Relaxed point defects in Hf3Ti3C2N3 (Cm)

Each is one defect in a periodic cell, named by the atoms that it adds and removes. Nearby atoms may have rearranged, and its site needn't be the most stable one. Unless it was free, the lattice is the bulk crystal's, which may come from another functional.

Cu in place of one Hf atom (C12CuHf17N18Ti18), relaxed in PBEsol:
66
Lattice="0 9.3388 0 -8.1218 -4.6694 -0.0024 -3.6447 0 10.1676" pbc="T T T"
Cu -7.292 -3.292 0.609
Hf -4.516 -1.613 1.253
Hf -7.244 -0.055 1.339
Hf -1.817 0.021 1.343
Hf -4.46 1.613 1.261
Hf -1.712 3.026 1.276
Hf -7.167 3.094 1.26
Hf -4.606 4.693 1.346
Hf -1.758 6.28 1.256
N -8.985 -0.015 2.584
N -3.574 0 2.593
N -6.314 1.567 2.586
N -9.006 3.118 2.577
N -3.601 3.114 2.582
N -3.624 6.241 2.578
N -6.279 -1.485 2.672
N -0.951 1.555 2.652
N -6.253 4.626 2.661
Ti -8.179 -1.706 3.739
Ti -5.24 0.017 3.742
Ti -7.939 4.688 3.708
Ti -2.544 4.667 3.72
Ti -5.513 6.379 3.729
Ti -8.184 1.684 3.757
Ti -2.784 1.691 3.786
Ti -5.477 2.976 3.783
Ti -2.783 7.665 3.755
C -7.207 -3.115 4.988
C -4.502 -1.546 4.998
C -4.501 1.557 5.019
C -7.214 3.122 4.996
C -1.793 3.128 4.996
C -1.798 6.225 4.99
Hf -8.991 -3.057 6.335
Hf -6.283 -1.603 6.337
Hf -6.291 1.604 6.343
Hf -8.995 3.07 6.332
Hf -3.579 3.08 6.343
Hf -3.582 6.277 6.33
Hf -9.073 0.007 6.4
Hf -3.658 0.004 6.418
Hf -6.371 4.671 6.403
N -10.838 -3.102 7.668
N -8.131 -1.561 7.668
N -10.808 0.007 7.679
N -5.399 -0.002 7.679
N -8.136 1.573 7.672
N -10.843 3.098 7.667
N -5.43 3.112 7.673
N -8.101 4.672 7.669
N -5.425 6.241 7.67
Ti -10.008 -1.681 8.846
Ti -7.082 -0.002 8.819
Ti -4.605 1.692 8.844
Ti -7.306 2.99 8.849
Ti -9.774 4.669 8.804
Ti -4.371 4.68 8.81
Ti -7.296 6.352 8.841
Ti -10.012 1.68 8.854
Ti -4.593 7.672 8.858
C -6.341 -1.546 10.092
C -11.733 1.544 10.092
C -6.316 1.553 10.089
C -9.034 3.13 10.087
C -3.623 3.12 10.069
C -9.031 6.215 10.06

Cu in place of one Ti atom (C12CuHf18N18Ti17), relaxed in PBEsol:
66
Lattice="0 9.3388 0 -8.1218 -4.6694 -0.0024 -3.6447 0 10.1676" pbc="T T T"
Hf -4.458 1.604 1.247
Hf -7.177 3.046 1.214
Hf -1.732 6.274 1.214
Hf -7.141 -3.056 1.297
Hf -4.459 -1.636 1.292
Hf -7.259 0.01 1.31
Hf -1.842 -0.002 1.323
Hf -1.745 3.061 1.251
Hf -4.552 4.665 1.336
N -6.321 -1.518 2.527
N -6.313 4.585 2.528
N -3.506 6.21 2.521
N -9.006 -3.106 2.587
N -8.983 0.006 2.575
N -3.57 -0.009 2.595
N -6.308 1.565 2.562
N -9.007 3.098 2.563
N -3.603 3.106 2.584
Ti -5.241 -0.013 3.73
Ti -8.182 1.678 3.741
Ti -5.487 3.009 3.741
Ti -7.94 4.675 3.704
Ti -2.554 4.69 3.698
Ti -2.775 7.646 3.738
Ti -8.177 -1.69 3.768
Ti -2.77 1.69 3.76
Cu -5.532 6.42 4.076
C -7.278 -3.128 5.021
C -4.461 -1.501 5.009
C -4.503 1.549 4.988
C -7.205 3.125 4.98
C -1.791 3.121 4.991
C -1.799 6.219 4.98
Hf -6.294 -1.589 6.335
Hf -6.286 1.612 6.326
Hf -8.993 3.067 6.322
Hf -3.589 3.086 6.326
Hf -3.588 6.285 6.306
Hf -9.015 -3.064 6.355
Hf -9.082 0.004 6.4
Hf -3.653 0.02 6.426
Hf -6.376 4.681 6.388
N -10.839 3.102 7.649
N -5.428 6.238 7.644
N -10.842 -3.094 7.674
N -8.134 -1.561 7.666
N -10.813 0.001 7.664
N -5.404 0.003 7.666
N -8.132 1.574 7.656
N -5.423 3.102 7.664
N -8.1 4.672 7.672
Ti -7.082 0.002 8.821
Ti -10.001 1.675 8.825
Ti -7.297 2.995 8.841
Ti -9.778 4.666 8.821
Ti -4.373 4.667 8.797
Ti -7.303 6.357 8.847
Ti -4.591 7.669 8.831
Ti -10.007 -1.686 8.855
Ti -4.59 1.682 8.851
C -3.613 6.211 10.043
C -11.729 -1.558 10.083
C -6.33 -1.543 10.076
C -6.321 1.552 10.077
C -9.027 3.117 10.071
C -9.03 6.215 10.09

Cu in place of one C atom (C11CuHf18N18Ti18), relaxed in PBEsol:
66
Lattice="0 9.3388 0 -8.1218 -4.6694 -0.0024 -3.6447 0 10.1676" pbc="T T T"
Hf -7.18 -3.063 1.239
Hf -4.455 1.615 1.229
Hf -7.177 3.075 1.238
Hf -1.759 6.257 1.226
Hf -4.465 -1.604 1.283
Hf -7.262 -0.006 1.298
Hf -1.844 0.006 1.3
Hf -1.758 3.063 1.264
Hf -4.542 4.668 1.304
N -6.317 1.598 2.537
N -8.993 3.092 2.541
N -9.021 -3.099 2.573
N -6.329 -1.577 2.561
N -8.99 -0.011 2.574
N -3.571 0.019 2.561
N -3.594 3.102 2.572
N -6.305 4.656 2.554
N -3.582 6.219 2.567
Ti -5.357 0.161 3.588
Ti -7.995 4.664 3.731
Ti -2.559 4.671 3.728
Ti -5.566 6.19 3.683
Ti -2.58 7.652 3.652
Ti -8.17 -1.674 3.771
Ti -8.171 1.654 3.76
Ti -2.779 1.657 3.77
Ti -5.474 3.019 3.769
Cu -4.496 -1.491 4.9
C -4.504 1.553 4.993
C -7.211 3.114 4.991
C -1.8 3.113 4.994
C -7.215 6.214 4.998
C -1.796 6.21 4.989
Hf -9.006 -3.081 6.329
Hf -6.291 1.58 6.317
Hf -9.016 3.071 6.314
Hf -3.588 3.082 6.326
Hf -6.385 -1.614 6.442
Hf -9.063 -0.003 6.395
Hf -6.365 4.668 6.402
Hf -3.54 6.185 6.419
Hf -3.625 0.078 6.543
N -10.839 -3.076 7.699
N -8.155 -1.576 7.694
N -10.797 -0.009 7.697
N -5.411 0.01 7.707
N -8.134 1.575 7.664
N -10.831 3.106 7.691
N -5.442 3.094 7.668
N -8.105 4.658 7.678
N -5.438 6.216 7.692
Ti -10.003 -1.664 8.849
Ti -7.09 0.007 8.828
Ti -10 1.683 8.843
Ti -7.301 2.991 8.832
Ti -9.772 4.664 8.822
Ti -4.381 4.669 8.824
Ti -4.595 7.664 8.84
Ti -4.613 1.694 8.859
Ti -7.3 6.335 8.865
C -9.036 -3.116 10.085
C -6.335 -1.554 10.082
C -6.328 1.564 10.075
C -9.027 3.123 10.068
C -3.63 3.121 10.079
C -3.615 6.216 10.069

Cu in place of one N atom (C12CuHf18N17Ti18), relaxed in PBEsol:
66
Lattice="0 9.3388 0 -8.1218 -4.6694 -0.0024 -3.6447 0 10.1676" pbc="T T T"
Hf -7.209 -3.149 1.181
Hf -4.411 -1.614 1.204
Hf -4.46 1.594 1.238
Hf -7.163 3.067 1.249
Hf -1.753 3.064 1.239
Hf -1.753 6.267 1.249
Hf -7.282 0.046 1.261
Hf -1.822 -0.003 1.294
Hf -4.542 4.664 1.294
N -3.593 3.094 2.549
N -9.011 -0.001 2.573
N -3.532 0.023 2.58
N -6.288 1.571 2.571
N -0.932 1.55 2.581
N -9.014 3.092 2.575
N -6.271 4.636 2.575
N -3.568 6.213 2.562
Cu -6.297 -1.56 2.979
Ti -2.768 1.688 3.748
Ti -7.957 4.665 3.716
Ti -2.574 4.68 3.726
Ti -2.759 7.663 3.75
Ti -8.403 -1.691 3.812
Ti -5.119 0.193 3.785
Ti -8.172 1.648 3.761
Ti -5.474 3.02 3.759
Ti -5.278 5.998 3.884
C -7.225 -3.129 4.96
C -4.485 -1.535 4.96
C -9.906 1.556 4.988
C -4.473 1.613 5.031
C -7.215 3.112 4.989
C -1.854 3.128 5.029
Hf -6.291 -1.59 6.239
Hf -9.007 -3.06 6.347
Hf -6.29 1.618 6.337
Hf -8.995 3.077 6.315
Hf -3.582 6.294 6.324
Hf -9.087 0.011 6.414
Hf -3.661 0.014 6.415
Hf -3.6 3.11 6.356
Hf -6.384 4.686 6.404
N -8.128 -1.557 7.645
N -5.435 6.256 7.649
N -10.845 -3.089 7.664
N -10.818 0.023 7.674
N -5.403 0.004 7.654
N -8.135 1.578 7.656
N -10.837 3.114 7.661
N -5.44 3.12 7.673
N -8.111 4.673 7.667
Ti -7.083 0.004 8.788
Ti -10.005 1.69 8.832
Ti -4.59 1.686 8.842
Ti -7.303 2.993 8.841
Ti -9.785 4.681 8.802
Ti -4.38 4.675 8.806
Ti -7.297 6.36 8.812
Ti -4.604 7.665 8.818
Ti -10.006 -1.665 8.863
C -6.315 -1.557 10.058
C -6.329 1.547 10.06
C -9.035 3.118 10.061
C -3.62 3.122 10.067
C -9.026 6.222 10.065
C -3.629 6.232 10.059
